Relaxed surfaces of CsHf20C16Sb8 (P-3m1)

Miller indices refer to the conventional cell with roughly a = 6.6 Å, c = 21.8 Å. A slab's termination, or an adsorbate's site, needn't be the most stable one. Unless it was free, the lattice is the bulk crystal's, which may come from another functional.

A (0001) slab (32 C, 2 Cs, 40 Hf and 16 Sb atoms), relaxed in r2SCAN+rVV10:
90
Lattice="6.6096 0 0 0 11.4482 0 0 0 38.2156" pbc="T T F"
Cs 0 0.06 8.485
Sb 3.305 1.9 11.525
Sb 1.66 4.787 11.519
Sb 4.95 4.787 11.519
Sb 0 7.641 11.527
Sb 3.305 7.582 11.52
Sb 0 1.983 11.582
Sb 1.675 10.471 11.58
Sb 4.935 10.471 11.58
Hf 1.653 0.959 13.903
Hf 4.956 0.959 13.903
Hf 0 3.83 13.904
Hf 3.305 3.821 13.898
Hf 1.651 6.68 13.901
Hf 4.958 6.68 13.901
Hf 0 9.538 13.907
Hf 3.305 9.533 13.904
C 0 0.003 15.061
C 3.305 -0.001 15.06
C 1.653 2.867 15.061
C 4.957 2.867 15.061
C 0 5.73 15.067
C 3.305 5.724 15.061
C 1.652 8.584 15.066
C 4.958 8.584 15.066
Hf 0 1.911 16.496
Hf 3.305 1.911 16.497
Hf 1.653 4.772 16.498
Hf 4.957 4.772 16.498
Hf 0 7.634 16.498
Hf 3.305 7.634 16.499
Hf 1.653 10.497 16.496
Hf 4.957 10.497 16.496
C 1.652 0.955 17.767
C 4.957 0.955 17.767
C 0 3.817 17.767
C 3.305 3.817 17.767
C 1.652 6.678 17.768
C 4.957 6.678 17.768
C 0 9.541 17.768
C 3.305 9.541 17.767
Hf 0 0.001 19.106
Hf 3.305 0 19.106
Hf 1.652 2.862 19.108
Hf 4.957 2.862 19.108
Hf 0 5.724 19.11
Hf 3.305 5.723 19.109
Hf 1.652 8.586 19.108
Hf 4.957 8.586 19.108
C 0 1.907 20.448
C 3.305 1.907 20.449
C 1.652 4.769 20.449
C 4.957 4.769 20.449
C 0 7.632 20.448
C 3.305 7.631 20.448
C 1.652 10.494 20.447
C 4.957 10.494 20.447
Hf 1.652 0.952 21.717
Hf 4.958 0.952 21.717
Hf 0 3.813 21.719
Hf 3.305 3.813 21.72
Hf 1.652 6.676 21.719
Hf 4.957 6.676 21.719
Hf 0 9.539 21.717
Hf 3.305 9.539 21.717
C 1.653 8.588 23.15
C 4.957 8.588 23.15
C 3.305 11.442 23.149
C 0 0 23.155
C 1.652 2.857 23.155
C 4.958 2.857 23.155
C 0 5.725 23.155
C 3.305 5.721 23.154
Hf 0 1.903 24.318
Hf 3.305 1.894 24.311
Hf 1.652 4.765 24.312
Hf 4.958 4.765 24.312
Hf 0 7.639 24.311
Hf 3.305 7.634 24.309
Hf 1.654 10.493 24.315
Hf 4.956 10.493 24.315
Sb 3.305 3.741 26.633
Sb 1.63 6.701 26.636
Sb 4.979 6.701 26.636
Sb 1.645 0.937 26.696
Sb 4.965 0.937 26.696
Sb 0 3.824 26.69
Sb 3.305 9.531 26.689
Sb 0 9.59 26.696
Cs 3.305 5.665 29.731

A (01-12) slab (48 C, 3 Cs, 60 Hf and 24 Sb atoms), relaxed in r2SCAN+rVV10 with the first 53 atoms held:
135
Lattice="6.6096 0 0 0 24.6547 0 0 0 30.9785" pbc="T T F"
Sb 1.644 8.904 12.399
Sb 4.966 8.904 12.399
Hf 0 6.383 12.649
Hf 3.305 6.383 12.647
Hf 1.654 19.599 13.26
Hf 4.956 19.599 13.26
Sb 0 17.073 13.497
Sb 3.305 17.05 13.52
C 0 21.071 13.566
C 3.305 21.072 13.565
Hf 1.652 22.783 13.746
Hf 4.957 22.783 13.746
C 0 24.354 13.999
C 3.305 24.354 13.999
Hf 1.652 1.329 14.222
Hf 4.957 1.329 14.222
C 0 2.959 14.445
C 3.305 2.959 14.445
Hf 1.652 4.53 14.698
Hf 4.957 4.53 14.698
C 0 6.24 14.879
C 3.305 6.242 14.878
Sb 3.305 10.24 14.947
Sb 0 10.263 14.924
Hf 1.651 7.713 15.184
Hf 4.959 7.713 15.184
Hf 0 20.929 15.797
Hf 3.305 20.929 15.795
Sb 1.661 18.409 16.045
Sb 4.948 18.409 16.045
C 1.652 22.402 16.1
C 4.958 22.402 16.1
Hf 0 24.112 16.28
Hf 3.305 24.112 16.281
C 1.652 1.028 16.534
C 4.957 1.028 16.534
Hf 0 2.658 16.757
Hf 3.305 2.658 16.757
Cs 0 14.985 16.757
C 1.652 4.288 16.979
C 4.957 4.288 16.979
Hf 0 5.858 17.233
Hf 3.305 5.859 17.233
C 1.652 7.569 17.413
C 4.958 7.569 17.413
Sb 1.661 11.562 17.469
Sb 4.948 11.562 17.469
Hf 0 9.041 17.717
Hf 3.305 9.041 17.719
Hf 1.651 22.257 18.329
Hf 4.959 22.257 18.329
Sb 0 19.708 18.589
Sb 3.305 19.731 18.566
Sb 3.305 15.137 6.836
Sb 0 14.732 8.045
Hf 1.683 17.194 8.077
Hf 4.926 17.194 8.077
C 0 18.578 8.428
C 3.305 18.587 8.49
Hf 1.653 20.25 8.824
Hf 4.956 20.25 8.824
C 0 21.784 8.959
C 3.305 21.779 8.964
Hf 1.651 23.377 9.292
Hf 4.958 23.377 9.292
C 0 0.337 9.419
C 3.305 0.338 9.416
Hf 1.653 1.867 9.731
Hf 4.957 1.867 9.731
Sb 0 7.489 9.72
Sb 3.305 7.481 9.709
Cs 3.305 12.026 9.69
C 0 3.56 9.849
C 3.305 3.56 9.85
Hf 1.652 4.982 10.114
Hf 4.957 4.982 10.114
Sb 1.603 15.681 10.611
Sb 5.006 15.681 10.611
Hf 0 18.297 10.702
Hf 3.305 18.275 10.727
C 1.652 19.775 11.015
C 4.957 19.775 11.015
Hf 0 21.471 11.272
Hf 3.305 21.472 11.274
C 1.653 23.059 11.479
C 4.957 23.059 11.479
Hf 0 0.009 11.739
Hf 3.305 0.008 11.739
C 1.652 1.64 11.924
C 4.958 1.64 11.924
Hf 0 3.202 12.193
Hf 3.305 3.202 12.193
C 1.653 4.917 12.342
C 4.957 4.917 12.342
C 0 23.725 18.642
C 3.305 23.723 18.64
Hf 1.652 0.784 18.787
Hf 4.958 0.784 18.787
C 0 2.347 19.055
C 3.305 2.348 19.055
Hf 1.653 3.979 19.241
Hf 4.957 3.979 19.241
C 0 5.581 19.502
C 3.305 5.582 19.502
Hf 1.652 7.169 19.706
Hf 4.957 7.169 19.706
C 0 8.858 19.963
C 3.305 8.859 19.965
Hf 1.652 10.342 20.251
Hf 4.958 10.342 20.251
Sb 0 12.947 20.329
Sb 3.305 12.947 20.296
Hf 0 23.661 20.871
Hf 3.305 23.667 20.87
C 1.652 0.431 21.131
C 4.958 0.431 21.131
Hf 0 2.123 21.249
Hf 3.305 2.124 21.249
Sb 1.658 21.177 21.292
Sb 4.952 21.177 21.292
C 1.652 3.651 21.563
C 4.957 3.651 21.563
Hf 0 5.266 21.689
Hf 3.305 5.267 21.688
Cs 3.305 17.274 21.708
C 1.652 6.862 22.021
C 4.957 6.862 22.021
Hf 0 8.397 22.154
Hf 3.305 8.395 22.154
C 1.652 10.069 22.516
C 4.958 10.069 22.516
Hf 0 11.465 22.847
Hf 3.305 11.46 22.84
Sb 1.661 13.851 23.36
Sb 4.948 13.851 23.36

A (0001) slab (16 C, 1 Cs, 20 Hf and 8 Sb atoms), relaxed in r2SCAN+rVV10 with the first 28 atoms held:
45
Lattice="6.6096 0 0 -3.3048 5.7241 0 0 0 34.8838" pbc="T T F"
Hf 0 1.908 13.163
Hf 3.305 1.908 13.163
Hf -1.652 4.77 13.163
Hf 1.652 4.77 13.163
C 1.652 0.954 14.436
C 4.957 0.954 14.436
C 0 3.816 14.436
C 3.305 3.816 14.436
Hf 0 0 15.776
Hf 3.305 0 15.776
Hf -1.652 2.862 15.776
Hf 1.652 2.862 15.776
C 0 1.908 17.116
C 3.305 1.908 17.116
C -1.652 4.77 17.116
C 1.652 4.77 17.116
Hf 1.652 0.954 18.389
Hf 4.957 0.954 18.389
Hf 0 3.816 18.389
Hf 3.305 3.816 18.389
C 0 0 19.823
C 3.305 0 19.821
C -1.652 2.862 19.821
C 1.652 2.862 19.821
Hf 0 1.91 20.983
Hf 3.305 1.908 20.983
Hf -1.651 4.769 20.983
Hf 1.651 4.769 20.983
Sb 0 1.909 8.177
Sb 3.305 1.908 8.175
Sb -1.652 4.77 8.177
Sb 1.652 4.77 8.177
Hf 1.653 0.954 10.568
Hf 4.957 0.954 10.568
Hf 0 3.816 10.568
Hf 3.305 3.816 10.568
C 0 0 11.73
C 3.305 0 11.73
C -1.652 2.862 11.73
C 1.652 2.862 11.73
Sb 1.667 0.962 23.313
Sb 4.943 0.962 23.313
Sb 3.305 3.8 23.313
Sb 0 3.816 23.358
Cs 0 0 26.474

A (01-11) slab (32 C, 2 Cs, 40 Hf and 16 Sb atoms), relaxed in r2SCAN+rVV10 with the first 45 atoms held:
90
Lattice="6.6096 0 0 -3.3048 22.5734 0 0 0 30.0871" pbc="T T F"
Hf 0 21.013 12.484
Hf 3.305 21.013 12.484
C 0 5.364 12.641
C 3.305 5.366 12.641
C -1.652 22.487 13.084
C 1.652 22.487 13.084
Hf 1.651 6.731 13.27
Hf 4.959 6.731 13.27
Sb 3.305 9.246 13.606
Sb 0 9.273 13.589
Hf 0 1.452 13.667
Hf 3.305 1.452 13.667
Sb 0 16.23 13.727
Sb 3.305 16.203 13.745
Hf -1.654 18.746 14.064
Hf 1.654 18.746 14.064
C 1.652 2.99 14.25
C 4.957 2.99 14.25
C 0 20.111 14.693
C 3.305 20.112 14.692
Hf 0 4.463 14.85
Hf 3.305 4.463 14.85
Hf -1.652 21.739 15.252
Hf 1.652 21.739 15.252
C 1.652 6.09 15.409
C 4.958 6.09 15.409
C 0 0.639 15.852
C 3.305 0.639 15.852
Hf 0 7.456 16.036
Hf 3.305 7.456 16.038
Hf 1.652 2.177 16.435
Hf 4.957 2.177 16.435
Sb 1.661 9.968 16.36
Sb 4.948 9.968 16.36
Cs 0 13.464 16.435
Sb -1.661 16.96 16.51
Sb 1.661 16.96 16.51
Hf 0 19.472 16.835
Hf 3.305 19.472 16.833
C 0 3.715 17.018
C 3.305 3.716 17.018
C -1.652 20.838 17.461
C 1.652 20.838 17.461
Hf 1.652 5.189 17.618
Hf 4.957 5.189 17.618
Sb 0 15.675 6.907
Sb 3.305 15.667 6.919
Hf -1.653 17.575 8.451
Hf 1.653 17.575 8.451
C 0 18.852 9.137
C 3.305 18.851 9.138
Hf -1.653 20.386 9.848
Hf 1.653 20.386 9.848
C 0 21.849 10.328
C 3.305 21.849 10.328
Sb -1.627 15.596 10.587
Sb 1.627 15.596 10.587
Hf 1.652 0.758 11.022
Hf 4.957 0.758 11.022
Hf 0 18.061 11.25
Hf 3.305 18.053 11.25
C 0 2.307 11.502
C 3.305 2.307 11.501
C -1.654 19.421 11.899
C 1.654 19.421 11.899
Cs 3.305 12.54 11.981
Hf 1.653 3.742 12.166
Hf 4.956 3.742 12.166
Hf 0 22.461 17.937
Hf 3.305 22.461 17.937
C 0 6.781 18.194
C 3.305 6.794 18.199
C 1.652 1.326 18.601
C 4.957 1.326 18.601
Hf 1.632 8.159 18.852
Hf 4.977 8.159 18.852
Hf 0 2.874 19.083
Hf 3.305 2.877 19.083
Sb 3.305 10.66 19.198
C 1.654 4.362 19.775
C 4.956 4.362 19.775
Sb 0 10.598 19.775
Hf 0 5.826 20.253
Hf 3.305 5.831 20.254
C 1.645 7.365 20.96
C 4.964 7.365 20.96
Hf 3.305 8.702 21.519
Hf 0 8.578 21.752
Sb 1.938 9.952 23.775
Sb 4.672 9.952 23.775

A (01-13) slab (48 C, 3 Cs, 60 Hf and 24 Sb atoms), relaxed in r2SCAN+rVV10 with the first 49 atoms held:
135
Lattice="6.6096 0 0 -3.3048 27.7791 0 0 0 29.4934" pbc="T T F"
Sb -1.661 18.895 12.305
Sb 1.661 18.895 12.305
Sb 0 10.681 12.689
Sb 3.305 10.663 12.716
C 0 6.718 13.379
C 3.305 6.719 13.378
Hf 1.651 8.222 13.411
Hf 4.959 8.222 13.411
Hf 1.652 5.003 13.514
Hf 4.957 5.003 13.514
Hf 1.652 1.769 13.629
Hf 4.957 1.769 13.629
C 0 3.413 13.551
C 3.305 3.412 13.551
Cs 0 15.659 13.629
C 0 0.126 13.708
C 3.305 0.126 13.708
Hf -1.652 26.315 13.745
Hf 1.652 26.315 13.745
Hf -1.651 23.096 13.848
Hf 1.651 23.096 13.848
C 0 24.6 13.88
C 3.305 24.598 13.881
Sb 3.305 20.655 14.542
Sb 0 20.637 14.569
Sb 1.661 12.423 14.954
Sb 4.948 12.423 14.954
C 1.652 8.487 15.628
C 4.958 8.487 15.628
Hf 0 9.99 15.658
Hf 3.305 9.99 15.66
C 1.652 5.182 15.801
C 4.957 5.182 15.801
Hf 0 6.772 15.764
Hf 3.305 6.772 15.763
Hf 0 3.538 15.879
Hf 3.305 3.538 15.879
Hf 0 0.305 15.995
Hf 3.305 0.305 15.995
C 1.652 1.895 15.958
C 4.957 1.895 15.958
Hf 0 24.866 16.098
Hf 3.305 24.866 16.1
C -1.653 26.369 16.13
C 1.653 26.369 16.13
Sb -1.644 22.433 16.804
Sb 1.644 22.433 16.804
Sb 0 14.202 17.216
Sb 3.305 14.219 17.189
Sb 0 6.974 8.061
Sb 3.305 6.979 8.065
C 0 3.14 8.92
C 3.305 3.141 8.917
Hf 1.652 4.589 8.919
Hf 4.958 4.589 8.919
Sb 3.305 17.32 8.867
Hf 1.652 1.456 9.112
Hf 4.957 1.456 9.112
C 0 27.669 9.084
C 3.305 27.668 9.081
C 0 24.413 9.218
C 3.305 24.408 9.225
Hf -1.652 26.056 9.254
Hf 1.652 26.056 9.254
Hf -1.68 19.692 9.399
Hf 1.68 19.692 9.399
C 0 21.12 9.368
C 3.305 21.151 9.396
Hf -1.653 22.875 9.384
Hf 1.653 22.875 9.384
Cs 3.305 13.26 9.782
Sb 0 17.292 9.857
Sb 1.652 8.884 10.383
Sb 4.958 8.884 10.383
C 1.653 4.94 11.121
C 4.957 4.94 11.121
Hf 0 6.433 11.138
Hf 3.305 6.432 11.139
C 1.653 1.643 11.311
C 4.957 1.643 11.311
Hf 0 3.228 11.289
Hf 3.305 3.228 11.29
Hf 0 0.006 11.426
Hf 3.305 0.007 11.426
C -1.653 26.161 11.462
C 1.653 26.161 11.462
Hf 0 21.366 11.621
Hf 3.305 21.358 11.638
C -1.65 22.869 11.619
C 1.65 22.869 11.619
Hf 0 24.566 11.552
Hf 3.305 24.569 11.554
C 0 10.213 17.886
C 3.305 10.213 17.886
Hf 1.653 11.719 17.873
Hf 4.956 11.719 17.873
C 0 6.923 18.045
C 3.305 6.923 18.046
Hf 1.652 8.518 17.955
Hf 4.958 8.518 17.955
Hf 1.652 5.299 18.083
Hf 4.957 5.299 18.083
Hf 1.653 2.078 18.218
Hf 4.957 2.078 18.218
C 0 3.665 18.197
C 3.305 3.665 18.197
Cs 3.305 18.948 18.292
C 0 0.369 18.386
C 3.305 0.37 18.386
Hf -1.653 26.654 18.364
Hf 1.653 26.654 18.364
Sb 3.305 24.19 19.104
Sb 0 24.211 19.159
Hf 0 10.206 20.12
Hf 3.305 10.207 20.122
C 1.653 11.937 20.119
C 4.957 11.937 20.119
Hf 0 13.377 20.094
Hf 3.305 13.379 20.084
Sb -1.644 15.813 20.18
Sb 1.644 15.813 20.18
Hf 0 7.027 20.254
Hf 3.305 7.028 20.253
C 1.653 8.669 20.284
C 4.957 8.669 20.284
Hf 0 3.849 20.396
Hf 3.305 3.849 20.396
C 1.652 5.414 20.425
C 4.957 5.414 20.425
Hf 0 0.716 20.586
Hf 3.305 0.716 20.586
C 1.652 2.164 20.588
C 4.958 2.164 20.588
Sb -1.651 26.096 21.431
Sb 1.651 26.096 21.431

A (01-13) slab (48 C, 3 Cs, 60 Hf and 24 Sb atoms), relaxed in r2SCAN+rVV10 with the first 66 atoms held:
135
Lattice="6.6096 0 0 -3.3048 27.7791 0 0 0 30.8181" pbc="T T F"
C 0 3.181 12.438
C 3.305 3.179 12.439
Hf 1.654 4.684 12.471
Hf 4.956 4.684 12.471
Hf 1.652 1.465 12.574
Hf 4.957 1.465 12.574
C 0 27.653 12.611
C 3.305 27.653 12.611
Cs 3.305 12.12 12.689
Hf -1.652 26.01 12.689
Hf 1.652 26.01 12.689
Hf -1.652 22.776 12.805
Hf 1.652 22.776 12.805
C 0 24.367 12.768
C 3.305 24.367 12.768
Hf -1.654 19.557 12.908
Hf 1.654 19.557 12.908
C 0 21.06 12.941
C 3.305 21.061 12.94
Sb 0 17.116 13.602
Sb 3.305 17.098 13.629
Sb 1.644 8.884 14.014
Sb 4.966 8.884 14.014
C 1.653 4.948 14.688
C 4.957 4.948 14.688
Hf 0 6.452 14.72
Hf 3.305 6.451 14.718
Hf 0 3.234 14.823
Hf 3.305 3.233 14.824
Hf 0 0 14.939
Hf 3.305 0 14.939
C 1.652 1.643 14.861
C 4.957 1.643 14.861
C -1.652 26.136 15.018
C 1.652 26.136 15.018
Hf 0 24.546 15.055
Hf 3.305 24.545 15.055
Hf 0 21.328 15.16
Hf 3.305 21.328 15.158
C -1.652 22.831 15.19
C 1.652 22.831 15.19
Sb -1.661 18.895 15.864
Sb 1.661 18.895 15.864
Sb 0 10.681 16.249
Sb 3.305 10.663 16.276
C 0 6.718 16.939
C 3.305 6.719 16.937
Hf 1.651 8.222 16.97
Hf 4.959 8.222 16.97
C 0 3.413 17.11
C 3.305 3.412 17.11
Hf 1.652 5.003 17.073
Hf 4.957 5.003 17.073
Hf 1.652 1.769 17.189
Hf 4.957 1.769 17.189
Cs 0 15.659 17.189
C 0 0.126 17.267
C 3.305 0.126 17.267
Hf -1.652 26.315 17.305
Hf 1.652 26.315 17.305
Hf -1.651 23.096 17.408
Hf 1.651 23.096 17.408
C 0 24.6 17.439
C 3.305 24.598 17.441
Sb 0 20.637 18.129
Sb 3.305 20.655 18.102
Cs 0 8.303 8.363
Sb 1.679 5.117 9.321
Sb 4.93 5.117 9.321
C 1.65 1.363 10.222
C 4.959 1.363 10.222
Hf 0 2.814 10.222
Hf 3.305 2.811 10.225
C -1.652 25.888 10.373
C 1.652 25.888 10.373
Hf 0 27.46 10.408
Hf 3.305 27.462 10.407
Sb -1.677 15.453 10.509
Sb 1.677 15.453 10.509
C -1.652 22.62 10.509
C 1.652 22.62 10.509
Hf 0 24.27 10.544
Hf 3.305 24.271 10.544
Hf 0 17.886 10.702
Hf 3.305 17.899 10.701
C -1.65 19.342 10.671
C 1.65 19.342 10.671
Hf 0 21.071 10.68
Hf 3.305 21.076 10.679
Sb 3.305 7.12 11.703
Sb 0 7.12 11.809
Sb 1.711 12.56 18.953
Sb 4.899 12.56 18.953
C 1.652 8.455 19.21
C 4.957 8.455 19.21
Hf 0 9.982 19.234
C 1.652 5.14 19.35
C 4.958 5.14 19.35
Hf 0 6.736 19.264
Hf 3.305 6.738 19.266
Hf 3.305 9.964 19.264
Hf 0 3.518 19.387
Hf 3.305 3.517 19.388
Hf 0 0.3 19.525
Hf 3.305 0.3 19.525
C 1.653 1.881 19.502
C 4.957 1.881 19.502
Hf 0 24.878 19.668
Hf 3.305 24.876 19.669
C -1.653 26.367 19.689
C 1.653 26.367 19.689
Sb -1.649 22.41 20.434
Sb 1.649 22.41 20.434
Sb 3.305 13.93 21.315
Hf 1.651 8.37 21.455
Hf 4.959 8.37 21.455
C 0 10.053 21.487
Hf 1.654 5.22 21.56
Hf 4.956 5.22 21.56
C 0 6.844 21.591
C 3.305 6.839 21.596
C 3.305 10.07 21.555
Hf 1.652 2.054 21.702
Hf 4.957 2.054 21.702
C 0 3.612 21.733
C 3.305 3.612 21.73
Hf 1.622 11.494 21.688
Hf 4.987 11.494 21.688
C 0 0.37 21.895
C 3.305 0.369 21.897
Hf -1.653 26.702 21.891
Hf 1.653 26.702 21.891
Sb 0 13.68 22.642
Sb 0 24.289 22.715
Sb 3.305 24.296 22.719
